Relaxed surfaces of NbSc3N4 (Pm-3m)

Miller indices refer to the conventional cell with roughly a = 4.5 Å. A slab's termination, or an adsorbate's site, needn't be the most stable one. Unless it was free, the lattice is the bulk crystal's, which may come from another functional.

A (100) slab (12 N, 3 Nb and 9 Sc atoms), relaxed in PBEsol with the first 8 atoms held:
24
Lattice="4.4203 0 0 0 4.4203 0 0 0 25.9508" pbc="T T F"
Nb 0 0 11.87
N 2.21 0 11.87
N 0 2.21 11.87
Sc 2.21 2.21 11.87
N 0 0 14.081
Sc 2.21 0 14.081
Sc 0 2.21 14.081
N 2.21 2.21 14.081
N 2.21 0 7.436
N 0 2.21 7.436
Sc 2.21 2.21 7.477
Nb 0 0 7.629
N 2.21 2.21 9.632
N 0 0 9.673
Sc 2.21 0 9.667
Sc 0 2.21 9.667
Nb 0 0 16.292
N 2.21 0 16.314
N 0 2.21 16.314
Sc 2.21 2.21 16.302
N 0 0 18.479
Sc 2.21 0 18.462
Sc 0 2.21 18.462
N 2.21 2.21 18.496
